Relaxed structures from a DFT study of these cases:
- Mo(CO)6 adsorbed on a full inhibitor layer of ethanethiol (bound by EtSH → C2H5S* + ½ H2; 6.1 per nm²) on bare W(110)
- the reaction Mo(CO)6 → Mo(CO)5* + CO* at a full inhibitor layer of ethanethiol (bound by EtSH → C2H5S* + ½ H2; 6.1 per nm²) on bare W(110)
- the reaction [C2H5S]* + Mo(CO)6 → [C2H5S]Mo(CO)5* + CO at a full inhibitor layer of ethanethiol (bound by EtSH → C2H5S* + ½ H2; 6.1 per nm²) on bare W(110)
- Mo(CO)6 adsorbed on a full inhibitor layer of ethanethiol (bound by EtSH → C2H5S* + ½ H2; 6.1 per nm²), less one molecule per cell, on bare W(110)
- the reaction Mo(CO)6 → Mo(CO)5* + CO* at a full inhibitor layer of ethanethiol (bound by EtSH → C2H5S* + ½ H2; 6.1 per nm²), less one molecule per cell, on bare W(110)
- the reaction [C2H5S]* + Mo(CO)6 → [C2H5S]Mo(CO)5* + CO at a full inhibitor layer of ethanethiol (bound by EtSH → C2H5S* + ½ H2; 6.1 per nm²), less one molecule per cell, on bare W(110)

They can include metastable forms and reference structures, such as a clean host or a free molecule. Learned potentials proposed many of the starting structures, and made any amorphous part.

A slab (C18H45S9W84), relaxed in r2SCAN+rVV10 with the first 42 atoms held:
156
Lattice="12.9382 0 0 -5.9863 11.47 0 0 0 25" pbc="T T F"
W 3.862 0.273 6
W 11.586 0.819 6
W 6.373 1.365 6
W 1.159 1.912 6
W 8.883 2.458 6
W 3.669 3.004 6
W -1.545 3.55 6
W 6.179 4.096 6
W 0.965 4.643 6
W 8.69 5.189 6
W 3.476 5.735 6
W -1.738 6.281 6
W 5.986 6.827 6
W 0.772 7.374 6
W 8.497 7.92 6
W 3.283 8.466 6
W -1.931 9.012 6
W 5.793 9.558 6
W 0.579 10.104 6
W -4.635 10.651 6
W 3.09 11.197 6
W 0 0 8.235
W 7.724 0.546 8.235
W 2.51 1.092 8.235
W 10.235 1.639 8.235
W 5.021 2.185 8.235
W -0.193 2.731 8.235
W 7.531 3.277 8.235
W 2.317 3.823 8.235
W 10.042 4.37 8.235
W 4.828 4.916 8.235
W -0.386 5.462 8.235
W 7.338 6.008 8.235
W 2.124 6.554 8.235
W -3.09 7.101 8.235
W 4.635 7.647 8.235
W -0.579 8.193 8.235
W 7.145 8.739 8.235
W 1.931 9.285 8.235
W -3.283 9.832 8.235
W 4.441 10.378 8.235
W -0.772 10.924 8.235
W 3.89 0.253 10.444
W -1.563 3.561 10.444
W 11.592 0.821 10.477
W 6.379 1.366 10.475
W 1.156 1.905 10.459
W 8.883 2.457 10.472
W 3.663 3.004 10.467
W 6.178 4.083 10.465
W 0.969 4.635 10.462
W 8.686 5.191 10.464
W 3.475 5.727 10.481
W -1.73 6.281 10.464
W 5.991 6.833 10.479
W 0.764 7.372 10.465
W 8.509 7.916 10.461
W 3.285 8.458 10.462
W -1.926 9.016 10.473
W 5.805 9.581 10.486
W 0.594 10.099 10.473
W -4.646 10.643 10.498
W 3.092 11.197 10.479
W 2.543 1.117 12.578
W -0.221 2.778 12.59
W 2.292 3.823 12.646
W 7.311 6.004 12.611
W 2.114 6.546 12.642
W -3.097 7.108 12.636
W 4.615 7.666 12.617
W 4.44 10.385 12.627
W 7.718 0.543 12.671
W 10.188 1.657 12.672
W 4.99 2.194 12.668
W 7.485 3.296 12.68
W 10.024 4.365 12.653
W 4.807 4.931 12.669
W -0.399 5.464 12.694
W -0.573 8.177 12.676
W 1.91 9.289 12.675
W -3.267 9.821 12.673
W -0.813 10.926 12.678
W 0.012 0.037 12.761
W 7.152 8.755 12.751
S 1.106 1.803 14.35
S 3.735 6.262 14.483
S 8.297 7.243 14.529
S 6.145 10.055 14.537
S 9.73 2.997 14.699
S 6.03 3.193 14.666
S -0.791 6.76 14.723
S 1.466 10.595 14.693
S -2.221 10.787 14.715
H 8.158 5.088 15.62
H -1.052 2.7 15.733
H 1.379 6.325 15.698
H 3.65 10.306 15.686
H 5.763 1.072 15.826
H 2.874 3.703 15.752
H 5.273 7.655 15.751
H 0.955 8.034 15.817
H 9.072 0.494 15.871
H -1.594 4.38 15.857
H 3.581 8.161 15.944
H -2.4 8.685 15.926
H -4.998 10.786 15.948
C 11.04 3.339 15.981
C 7.92 6.094 15.969
C 0.581 7.018 15.959
C 4.259 7.306 15.959
H -0.765 9.38 16.01
C 2.792 10.917 15.963
H 7.369 1.799 16.084
C 6.296 1.991 16.07
H 1.195 4.174 16.073
H 6.845 6.16 16.137
C -1.83 9.599 16.092
C 1.548 2.051 16.156
C 7.005 10.277 16.185
H 2.347 1.325 16.327
C 1.99 3.48 16.358
H 7.237 9.261 16.512
H 11.751 0.484 16.746
H 0.669 1.791 16.746
H -3.128 6.406 16.958
H 4.792 5.608 17.191
C 4.166 6.502 17.239
C 8.743 6.505 17.171
C 6.132 11.018 17.171
H 4.751 2.852 17.317
C 2.256 10.582 17.341
C 5.818 2.621 17.362
C 10.48 3.062 17.362
H 2.245 3.656 17.408
H 3.139 6.181 17.427
C 0.057 6.784 17.363
H 1.978 9.527 17.414
C -2.159 10.257 17.418
H 10.133 2.029 17.454
H -0.308 5.76 17.484
H 8.553 7.542 17.46
H 5.265 10.42 17.453
H -3.223 10.493 17.495
H -1.599 11.188 17.546
H 6.356 3.549 17.57
H 9.63 3.714 17.577
H -0.767 7.46 17.598
H 1.366 11.173 17.571
H 8.501 5.87 18.029
H 11.24 3.233 18.131
H 0.848 6.949 18.101
H 4.496 7.107 18.09
H 3.005 10.789 18.112
H 6.693 11.251 18.082
H 5.981 1.941 18.204
H -1.902 9.594 18.25

A slab (C22H40MoO6S8W84), relaxed in r2SCAN+rVV10 with the first 42 atoms held:
161
Lattice="12.9382 0 0 -5.9863 11.47 0 0 0 30" pbc="T T F"
W 3.862 0.273 6
W 11.586 0.819 6
W 6.373 1.365 6
W 1.159 1.912 6
W 8.883 2.458 6
W 3.669 3.004 6
W -1.545 3.55 6
W 6.179 4.096 6
W 0.965 4.643 6
W 8.69 5.189 6
W 3.476 5.735 6
W -1.738 6.281 6
W 5.986 6.827 6
W 0.772 7.374 6
W 8.497 7.92 6
W 3.283 8.466 6
W -1.931 9.012 6
W 5.793 9.558 6
W 0.579 10.104 6
W -4.635 10.651 6
W 3.09 11.197 6
W 0 0 8.235
W 7.724 0.546 8.235
W 2.51 1.092 8.235
W 10.235 1.639 8.235
W 5.021 2.185 8.235
W -0.193 2.731 8.235
W 7.531 3.277 8.235
W 2.317 3.823 8.235
W 10.042 4.37 8.235
W 4.828 4.916 8.235
W -0.386 5.462 8.235
W 7.338 6.008 8.235
W 2.124 6.554 8.235
W -3.09 7.101 8.235
W 4.635 7.647 8.235
W -0.579 8.193 8.235
W 7.145 8.739 8.235
W 1.931 9.285 8.235
W -3.283 9.832 8.235
W 4.441 10.378 8.235
W -0.772 10.924 8.235
W 11.609 0.81 10.436
W 8.881 2.451 10.45
W 6.177 4.092 10.413
W 3.47 5.729 10.45
W 0.754 7.389 10.435
W 3.86 0.266 10.491
W 6.37 1.356 10.501
W 1.157 1.935 10.46
W 3.661 2.995 10.504
W -1.562 3.554 10.456
W 0.976 4.634 10.474
W 8.701 5.2 10.499
W -1.735 6.27 10.464
W 5.991 6.842 10.498
W 8.496 7.917 10.493
W 3.294 8.453 10.456
W -1.927 9.015 10.499
W 5.783 9.556 10.463
W 0.602 10.114 10.458
W -4.634 10.656 10.501
W 3.078 11.202 10.473
W 10.281 1.621 12.591
W 5.041 2.22 12.614
W 7.502 3.278 12.622
W 4.841 4.891 12.622
W -0.421 5.439 12.627
W 2.088 6.591 12.59
W -0.585 8.193 12.616
W -3.294 9.817 12.623
W 4.436 10.338 12.626
W 6.953 11.462 12.618
W -0.203 2.732 12.657
W 10.03 4.324 12.662
W 7.29 5.931 12.656
W 4.601 7.62 12.656
W 1.935 9.279 12.661
W -0.717 10.907 12.749
W 7.754 0.571 12.757
W 2.467 1.136 12.764
W 2.323 3.863 12.762
W -3.076 7.067 12.78
W 7.111 8.735 12.782
S 8.937 2.45 14.366
S 3.415 5.728 14.361
S 8.123 7.3 14.433
S -2.421 11.238 14.408
S -1.248 6.723 14.538
S 5.956 10.182 14.537
S 1.274 2.537 14.566
S 1.102 10.506 14.579
H 5.664 1.487 15.637
H 4.163 2.409 15.613
H 0.658 7.653 15.642
H 11.896 0.821 15.663
H -1.84 3.849 15.721
H 3.749 8.285 15.693
H 0.516 0.027 15.911
H 0.944 4.469 15.914
H 9.66 4.836 15.929
H 5.257 7.404 15.898
C -0.393 7.634 15.938
H -0.764 8.662 15.921
H 3.025 11.086 15.867
C 6.386 11.348 15.942
C 4.703 1.619 16.144
O 6.519 4.676 16.138
C 3.912 0.332 16.153
C 9.322 2.725 16.19
C 1.399 3.509 16.17
C 3.497 6.203 16.18
H -2.932 8.675 16.246
C 1.971 11.052 16.154
C 10.185 3.957 16.314
C 4.242 7.51 16.289
C 8.228 7.462 16.274
H -4.43 9.596 16.259
H 7.608 0.592 16.368
H 2.461 3.654 16.364
H 9.827 1.814 16.517
H 2.457 6.271 16.508
H 2.931 0.441 16.621
H 8.712 6.548 16.624
H 7.196 7.483 16.63
H -1.534 10.976 16.621
H 8.363 2.812 16.702
H 3.987 5.378 16.7
C -3.942 8.706 16.656
H 1.982 9.083 17.046
H -0.342 2.602 17.077
H 4.893 1.956 17.169
H -0.278 5.907 17.236
C 0.701 2.813 17.317
C 6.517 4.675 17.28
C -0.635 6.94 17.261
H 4.298 7.853 17.326
C 1.698 10.105 17.301
H 4.822 10.634 17.255
C 5.902 10.799 17.267
H 10.466 4.144 17.355
H -1.697 6.915 17.514
H 6.379 9.846 17.505
H 1.191 1.87 17.569
H 0.64 10.106 17.574
H -3.881 8.791 17.746
H 12.115 0.03 18.077
H -0.108 7.46 18.067
H 0.726 3.446 18.208
H 2.267 10.409 18.184
O 7.27 1.52 19.203
O 3.385 3.887 19.237
C 6.994 2.63 19.255
C 4.499 4.146 19.273
Mo 6.496 4.622 19.336
C 8.477 5.16 19.407
C 6.044 6.622 19.429
O 9.568 5.5 19.465
O 5.827 7.743 19.499
C 6.449 4.524 21.387
O 6.419 4.464 22.527

A slab (C22H40MoO6S8W84), relaxed in r2SCAN+rVV10 with the first 42 atoms held:
161
Lattice="12.9382 0 0 -5.9863 11.47 0 0 0 30" pbc="T T F"
W 3.862 0.273 6
W 11.586 0.819 6
W 6.373 1.365 6
W 1.159 1.912 6
W 8.883 2.458 6
W 3.669 3.004 6
W -1.545 3.55 6
W 6.179 4.096 6
W 0.965 4.643 6
W 8.69 5.189 6
W 3.476 5.735 6
W -1.738 6.281 6
W 5.986 6.827 6
W 0.772 7.374 6
W 8.497 7.92 6
W 3.283 8.466 6
W -1.931 9.012 6
W 5.793 9.558 6
W 0.579 10.104 6
W -4.635 10.651 6
W 3.09 11.197 6
W 0 0 8.235
W 7.724 0.546 8.235
W 2.51 1.092 8.235
W 10.235 1.639 8.235
W 5.021 2.185 8.235
W -0.193 2.731 8.235
W 7.531 3.277 8.235
W 2.317 3.823 8.235
W 10.042 4.37 8.235
W 4.828 4.916 8.235
W -0.386 5.462 8.235
W 7.338 6.008 8.235
W 2.124 6.554 8.235
W -3.09 7.101 8.235
W 4.635 7.647 8.235
W -0.579 8.193 8.235
W 7.145 8.739 8.235
W 1.931 9.285 8.235
W -3.283 9.832 8.235
W 4.441 10.378 8.235
W -0.772 10.924 8.235
W 6.17 4.088 10.425
W 3.852 0.265 10.472
W 11.602 0.818 10.46
W 6.366 1.354 10.499
W 1.15 1.934 10.451
W 8.885 2.456 10.458
W 3.681 3 10.474
W -1.554 3.548 10.47
W 0.975 4.636 10.471
W 8.697 5.196 10.492
W 3.469 5.728 10.469
W -1.728 6.27 10.47
W 5.99 6.839 10.485
W 0.768 7.378 10.46
W 8.49 7.915 10.478
W 3.287 8.458 10.456
W -1.924 9.008 10.498
W 5.785 9.564 10.463
W 0.594 10.107 10.462
W -4.646 10.645 10.486
W 3.082 11.206 10.468
W 0.016 0.011 12.618
W 2.514 1.086 12.628
W 10.256 1.637 12.635
W 5.035 2.239 12.623
W -0.399 5.449 12.639
W 7.285 5.926 12.619
W 4.619 7.654 12.619
W -0.586 8.184 12.629
W 1.933 9.276 12.642
W -3.289 9.784 12.635
W 4.433 10.359 12.642
W 7.731 0.556 12.676
W -0.171 2.729 12.698
W 7.505 3.253 12.653
W 2.324 3.809 12.698
W 10.044 4.346 12.657
W 4.801 4.898 12.668
W 2.117 6.565 12.651
W -3.09 7.082 12.779
W 7.125 8.737 12.786
W -0.754 10.91 12.776
S 9.098 2.822 14.414
S 8.095 7.222 14.432
S -2.544 11.256 14.402
S 3.76 6.195 14.459
S 5.961 10.149 14.546
S 1.005 10.529 14.52
S -1.335 6.717 14.551
S 1.232 2.977 14.748
H -0.443 0.891 15.41
H 1.089 5.306 15.421
H 0.445 7.953 15.629
H 5.292 7.578 15.749
H -1.102 8.809 15.742
H 3.063 8.759 15.744
H 2.807 11.338 15.845
H 7.427 1 15.906
H 5.384 1.368 15.931
H 3.852 2.238 15.914
C -0.611 7.844 15.88
C 6.562 11.364 15.851
H -1.893 4.42 16.027
C 1.066 4.365 15.975
C 4.361 7.074 16.019
H -5.327 11.11 16.006
C 1.73 11.423 16.006
C 3.647 0.124 16.216
C 9.271 3.244 16.23
H 11.35 2.7 16.254
C 8.228 7.016 16.265
C 4.396 1.421 16.391
O 5.997 4.017 16.417
H 8.619 4.107 16.368
H 0.091 4.251 16.441
H 9.035 6.291 16.388
H 3.155 4.357 16.53
C 3.312 8.032 16.522
H -3.541 8.812 16.484
H 2.633 0.173 16.618
C 10.71 3.529 16.563
H 7.286 6.575 16.595
H -1.82 10.728 16.633
H 4.567 6.271 16.729
H 8.863 2.392 16.779
H 2.397 7.501 16.799
H 7.679 9.016 16.844
H 10.674 0.05 16.907
C 8.526 8.336 16.939
C 2.174 4.281 17.006
C 5.726 11.244 17.106
C -0.831 7.265 17.261
H 1.438 9.731 17.32
C 1.274 10.809 17.311
H -0.317 6.309 17.378
H 3.677 8.571 17.4
H 4.517 1.657 17.454
C 6.148 4.268 17.52
H -1.89 7.102 17.468
H 5.732 10.226 17.505
H 0.214 10.995 17.493
H 2.136 3.338 17.555
H 10.842 3.693 17.636
H 2.081 5.095 17.733
H 12.094 0.447 17.88
H -0.444 7.951 18.022
H -4.209 8.184 18.003
H 1.834 11.241 18.145
O 5.723 7.785 19.05
O 9.489 5.485 19.11
C 8.391 5.186 19.227
C 5.946 6.674 19.203
Mo 6.421 4.698 19.517
C 6.956 2.743 19.831
C 4.455 4.224 19.902
O 7.266 1.657 20.013
O 3.373 3.954 20.147
C 6.665 5.083 21.517
O 6.799 5.292 22.632

A slab (C16H40S8W84), relaxed in r2SCAN+rVV10 with the first 42 atoms held:
148
Lattice="12.9382 0 0 -5.9863 11.47 0 0 0 25" pbc="T T F"
W 3.862 0.273 6
W 11.586 0.819 6
W 6.373 1.365 6
W 1.159 1.912 6
W 8.883 2.458 6
W 3.669 3.004 6
W -1.545 3.55 6
W 6.179 4.096 6
W 0.965 4.643 6
W 8.69 5.189 6
W 3.476 5.735 6
W -1.738 6.281 6
W 5.986 6.827 6
W 0.772 7.374 6
W 8.497 7.92 6
W 3.283 8.466 6
W -1.931 9.012 6
W 5.793 9.558 6
W 0.579 10.104 6
W -4.635 10.651 6
W 3.09 11.197 6
W 0 0 8.235
W 7.724 0.546 8.235
W 2.51 1.092 8.235
W 10.235 1.639 8.235
W 5.021 2.185 8.235
W -0.193 2.731 8.235
W 7.531 3.277 8.235
W 2.317 3.823 8.235
W 10.042 4.37 8.235
W 4.828 4.916 8.235
W -0.386 5.462 8.235
W 7.338 6.008 8.235
W 2.124 6.554 8.235
W -3.09 7.101 8.235
W 4.635 7.647 8.235
W -0.579 8.193 8.235
W 7.145 8.739 8.235
W 1.931 9.285 8.235
W -3.283 9.832 8.235
W 4.441 10.378 8.235
W -0.772 10.924 8.235
W 1.147 1.933 10.447
W 6.169 4.086 10.425
W 3.854 0.265 10.471
W 11.598 0.82 10.462
W 6.366 1.354 10.5
W 8.885 2.456 10.46
W 3.68 3 10.476
W -1.554 3.55 10.467
W 0.975 4.635 10.47
W 8.695 5.197 10.495
W 3.469 5.726 10.468
W -1.729 6.27 10.468
W 5.989 6.837 10.488
W 0.769 7.378 10.459
W 8.49 7.919 10.485
W 3.289 8.456 10.456
W -1.924 9.009 10.499
W 5.784 9.565 10.46
W 0.595 10.104 10.46
W -4.644 10.646 10.484
W 3.082 11.206 10.467
W 0.018 0.011 12.621
W 2.506 1.089 12.621
W 10.252 1.64 12.634
W 5.037 2.234 12.63
W -0.401 5.451 12.638
W 7.281 5.921 12.624
W 2.115 6.563 12.649
W 4.621 7.651 12.622
W -0.584 8.187 12.63
W 1.937 9.273 12.643
W -3.282 9.794 12.635
W 4.435 10.356 12.644
W 7.734 0.55 12.669
W -0.17 2.727 12.693
W 7.508 3.247 12.657
W 2.316 3.808 12.7
W 10.045 4.355 12.66
W 4.8 4.891 12.67
W -3.083 7.087 12.781
W 7.123 8.74 12.776
W -0.741 10.901 12.77
S 9.098 2.872 14.421
S 8.094 7.248 14.422
S -2.512 11.301 14.395
S 3.751 6.164 14.46
S 1.018 10.517 14.527
S -1.319 6.718 14.557
S 5.954 10.22 14.557
S 1.212 2.954 14.745
H 1.025 5.273 15.433
H 11.984 0.959 15.518
H 0.511 7.884 15.625
H 5.45 1.507 15.733
H 5.295 7.597 15.675
H -0.992 8.809 15.749
H 3.919 2.384 15.764
H 3.048 8.684 15.843
H 2.851 11.373 15.794
C 12.354 0.005 15.899
H 0.504 0.06 15.948
H 7.464 1.022 15.855
C -0.548 7.821 15.882
C 0.982 4.327 15.977
C 4.413 7.041 15.999
C 1.776 11.451 15.973
C 3.73 0.285 16.178
C 4.49 1.589 16.248
C 9.06 3.373 16.226
H 8.344 4.198 16.243
H -2.109 4.59 16.153
C 8.266 7.255 16.261
H -3.206 8.83 16.251
H -0.018 4.202 16.387
H 8.965 6.444 16.476
H -4.86 9.392 16.457
H 2.727 0.363 16.602
H 11.122 2.913 16.623
H 3.039 4.381 16.633
C 3.355 7.942 16.584
H -1.729 10.913 16.631
C 10.429 3.751 16.727
H 4.713 6.232 16.669
H 7.284 7.007 16.667
C -4.16 8.601 16.726
H 8.637 2.522 16.763
H 2.473 7.373 16.887
C 2.043 4.242 17.056
H 4.642 11.039 17.123
C 5.73 11.076 17.213
H 4.674 1.877 17.288
C -0.781 7.253 17.266
C 1.345 10.87 17.301
H -0.311 6.275 17.377
H 1.555 9.801 17.355
H -1.845 7.141 17.481
H 3.742 8.468 17.462
H 6.07 10.092 17.545
H 0.277 11.016 17.471
H 2.023 3.271 17.559
H 10.392 4.036 17.783
H 1.884 5.016 17.814
H -4.024 8.604 17.811
H 11.967 0.332 17.992
H -0.354 7.921 18.022
H 1.882 11.361 18.119

A slab (C22H40MoO6S8W84), relaxed in r2SCAN+rVV10 with the first 42 atoms held:
161
Lattice="12.9382 0 0 -5.9863 11.47 0 0 0 30" pbc="T T F"
W 3.862 0.273 6
W 11.586 0.819 6
W 6.373 1.365 6
W 1.159 1.912 6
W 8.883 2.458 6
W 3.669 3.004 6
W -1.545 3.55 6
W 6.179 4.096 6
W 0.965 4.643 6
W 8.69 5.189 6
W 3.476 5.735 6
W -1.738 6.281 6
W 5.986 6.827 6
W 0.772 7.374 6
W 8.497 7.92 6
W 3.283 8.466 6
W -1.931 9.012 6
W 5.793 9.558 6
W 0.579 10.104 6
W -4.635 10.651 6
W 3.09 11.197 6
W 0 0 8.235
W 7.724 0.546 8.235
W 2.51 1.092 8.235
W 10.235 1.639 8.235
W 5.021 2.185 8.235
W -0.193 2.731 8.235
W 7.531 3.277 8.235
W 2.317 3.823 8.235
W 10.042 4.37 8.235
W 4.828 4.916 8.235
W -0.386 5.462 8.235
W 7.338 6.008 8.235
W 2.124 6.554 8.235
W -3.09 7.101 8.235
W 4.635 7.647 8.235
W -0.579 8.193 8.235
W 7.145 8.739 8.235
W 1.931 9.285 8.235
W -3.283 9.832 8.235
W 4.441 10.378 8.235
W -0.772 10.924 8.235
W 11.574 0.809 10.436
W 1.142 1.912 10.44
W -1.553 3.542 10.44
W 0.96 4.629 10.434
W 5.982 6.857 10.41
W 0.612 10.096 10.424
W 3.869 0.27 10.496
W 6.388 1.374 10.476
W 8.882 2.463 10.486
W 3.664 2.985 10.493
W 6.166 4.104 10.474
W 8.702 5.22 10.511
W 3.461 5.728 10.459
W -1.746 6.253 10.499
W 0.79 7.374 10.471
W 8.508 7.924 10.538
W 3.28 8.47 10.457
W -1.941 8.987 10.491
W 5.785 9.558 10.454
W -4.63 10.635 10.506
W 3.068 11.191 10.468
W 12.884 0 12.615
W 10.254 1.605 12.642
W -0.217 2.708 12.608
W 4.834 4.992 12.612
W -0.356 5.412 12.637
W 2.107 6.472 12.62
W 4.629 7.67 12.606
W -0.527 8.195 12.604
W 4.421 10.413 12.621
W -0.689 10.782 12.58
W 2.308 1.054 12.694
W 4.975 2.133 12.747
W 7.531 3.428 12.688
W 2.331 3.808 12.712
W 7.216 6.111 12.669
W 7.076 8.77 12.739
W 7.679 0.607 12.751
W 10.096 4.253 12.789
W 1.946 9.304 12.829
W -3.199 9.912 12.757
W -3 7.011 12.899
C 4.057 3.551 13.941
C 8.302 5.031 14.029
C 6.85 2.092 14.121
S 3.946 0.288 14.289
O 9.555 5.501 14.375
S 3.072 7.805 14.395
S 1.278 2.486 14.527
S -0.967 6.806 14.524
S -4.067 8.507 14.494
S 5.922 10.188 14.524
S 1.257 10.681 14.742
S 9.942 2.675 14.772
O 4.563 4.449 14.774
O 6.71 2.231 15.364
Mo 6.652 4.555 15.501
H 12.12 0.769 15.747
H 8.753 0.735 15.819
H -0.799 2.938 15.762
H 0.953 7.188 15.799
C 6.372 6.411 15.896
H 3.369 10.545 15.879
H -5.368 11.222 15.909
H 2.72 3.752 16.01
H 1.064 4.359 15.972
C 2.497 11.174 16.045
C 6.48 11.231 15.969
C 3.792 0.057 16.121
C 11.133 3.211 16.06
C 1.675 3.462 16.093
H -1.888 4.298 16.062
C -0.084 7.366 16.061
H -0.238 8.446 16.13
H -2.375 8.566 16.096
C 3.213 7.95 16.246
C -3.392 8.195 16.206
H -3.371 7.109 16.265
O 6.207 7.492 16.313
H -1.699 10.574 16.314
H -3.27 11.422 16.265
H 3.936 5.925 16.428
H 4.141 8.504 16.379
H 4 2.152 16.61
C 8.223 4.825 16.612
H 2.369 8.564 16.551
H 5.469 1.224 16.785
C 4.394 1.186 16.921
C 3.257 6.607 16.935
H 2.275 6.136 16.972
H -0.294 5.547 17.212
C 5.847 4.308 17.319
C -0.501 6.615 17.305
H -4.225 9.884 17.297
C 5.959 10.693 17.286
H 1.928 1.764 17.413
C 10.714 2.623 17.398
C 1.373 2.7 17.365
O 9.056 5.143 17.362
C -4.1 8.806 17.387
H 6.177 9.634 17.399
H 4.88 10.829 17.367
C 1.917 11.063 17.439
H 10.972 1.568 17.472
H 0.315 2.469 17.47
H 9.638 2.715 17.544
H -1.563 6.724 17.524
H 7.867 8.349 17.546
H 7.131 0.346 17.594
H 1.476 10.083 17.639
H 4.163 1.042 17.98
H 3.613 6.742 17.96
H 6.426 11.231 18.118
H 11.2 3.157 18.219
H 1.675 3.303 18.227
H 0.063 6.992 18.164
H 2.697 11.235 18.186
H -3.489 8.617 18.275
O 5.478 4.265 18.412

A slab (C22H40MoO6S8W84), relaxed in r2SCAN+rVV10 with the first 42 atoms held:
161
Lattice="12.9382 0 0 -5.9863 11.47 0 0 0 30" pbc="T T F"
W 3.862 0.273 6
W 11.586 0.819 6
W 6.373 1.365 6
W 1.159 1.912 6
W 8.883 2.458 6
W 3.669 3.004 6
W -1.545 3.55 6
W 6.179 4.096 6
W 0.965 4.643 6
W 8.69 5.189 6
W 3.476 5.735 6
W -1.738 6.281 6
W 5.986 6.827 6
W 0.772 7.374 6
W 8.497 7.92 6
W 3.283 8.466 6
W -1.931 9.012 6
W 5.793 9.558 6
W 0.579 10.104 6
W -4.635 10.651 6
W 3.09 11.197 6
W 0 0 8.235
W 7.724 0.546 8.235
W 2.51 1.092 8.235
W 10.235 1.639 8.235
W 5.021 2.185 8.235
W -0.193 2.731 8.235
W 7.531 3.277 8.235
W 2.317 3.823 8.235
W 10.042 4.37 8.235
W 4.828 4.916 8.235
W -0.386 5.462 8.235
W 7.338 6.008 8.235
W 2.124 6.554 8.235
W -3.09 7.101 8.235
W 4.635 7.647 8.235
W -0.579 8.193 8.235
W 7.145 8.739 8.235
W 1.931 9.285 8.235
W -3.283 9.832 8.235
W 4.441 10.378 8.235
W -0.772 10.924 8.235
W 3.647 3.014 10.444
W 3.871 0.286 10.502
W 11.59 0.814 10.462
W 6.381 1.361 10.476
W 1.155 1.92 10.464
W 8.879 2.449 10.485
W -1.551 3.544 10.454
W 6.161 4.082 10.451
W 0.963 4.634 10.464
W 8.686 5.19 10.471
W 3.469 5.724 10.478
W -1.742 6.285 10.472
W 5.986 6.829 10.467
W 0.764 7.372 10.454
W 8.493 7.926 10.483
W 3.286 8.457 10.452
W -1.93 9.018 10.493
W 5.799 9.569 10.469
W 0.592 10.106 10.457
W -4.621 10.655 10.483
W 3.086 11.194 10.469
W 10.234 1.647 12.648
W 10.067 4.364 12.618
W -0.394 5.45 12.637
W 7.326 5.965 12.595
W 2.119 6.548 12.647
W 4.63 7.671 12.602
W -0.573 8.209 12.635
W 1.917 9.273 12.649
W -3.287 9.815 12.641
W 7.729 0.507 12.674
W 2.532 1.073 12.689
W 5.078 2.221 12.681
W -0.162 2.713 12.668
W 7.548 3.273 12.706
W 2.33 3.798 12.685
W 4.816 4.925 12.668
W -3.088 7.072 12.732
W 7.144 8.719 12.687
W 4.453 10.361 12.659
W -0.78 10.905 12.73
W -5.965 11.462 12.662
C 6.069 1.981 14.359
S 9.291 3.009 14.479
S 3.704 6.347 14.5
S -1.231 6.795 14.514
S 7.977 7.229 14.557
S -2.316 11.425 14.634
S 1.198 2.891 14.699
H -3.533 9.237 14.653
S 1.299 10.495 14.654
S 5.913 10.51 14.652
C -3.082 9.918 15.412
O 6.417 1.755 15.507
H 3.285 8.42 15.549
H -0.13 4.684 15.573
H 3.48 10.56 15.614
H 10.885 0.954 15.691
H 6.156 6.125 15.704
H 5.009 8.048 15.684
H 8.62 0.633 15.85
H -0.296 1.017 15.842
H 7.627 5.172 15.754
C 4.002 7.654 15.846
H -2.236 9.358 15.806
H 9.786 4.869 15.941
C 7.222 6.17 15.922
H 0.648 7.071 15.946
H -0.312 8.557 15.944
C 2.55 11.022 15.941
C 11.769 0.378 15.965
C 0.765 4.198 15.958
H 1.585 4.915 15.952
C -0.364 7.472 16.041
H 10.958 3.548 16.086
C 9.895 3.79 16.071
H -4.572 11.225 16.251
H -4.945 9.507 16.383
C -4.141 10.242 16.437
C 4.055 3.185 16.671
O 3.689 4.265 16.842
Mo 4.656 1.263 16.874
H 8.069 3.399 17.177
H -0.265 2.862 17.325
C 9.146 3.253 17.272
C 0.558 3.58 17.323
H -1.217 5.932 17.297
C 7.531 6.714 17.298
C -1.081 7.015 17.291
C 3.786 7.178 17.262
C 2.138 10.607 17.334
H 9.32 2.183 17.404
H 2.795 6.742 17.4
H -2.062 7.486 17.375
H 1.839 9.557 17.38
H -3.728 10.237 17.444
H 4.987 10.418 17.389
C 5.692 11.25 17.355
H 8.606 6.821 17.456
H 7.064 7.688 17.459
H 4.52 6.436 17.568
C -1.017 10.889 17.625
H 1.447 3.059 17.668
H 6.657 10.889 17.706
H 1.309 11.214 17.689
H 3.871 8.039 17.932
C 3.124 1.105 18.042
H 2.97 10.754 18.027
H 11.337 0.538 18.066
H 0.327 4.359 18.054
H 7.147 6.026 18.056
H 9.482 3.762 18.179
H -0.508 7.299 18.175
O -1 9.914 18.247
C 5.649 1.926 18.395
O 2.243 1.023 18.797
O 6.258 2.322 19.299
O 1.242 9.896 22.545
C 1.705 8.942 22.92
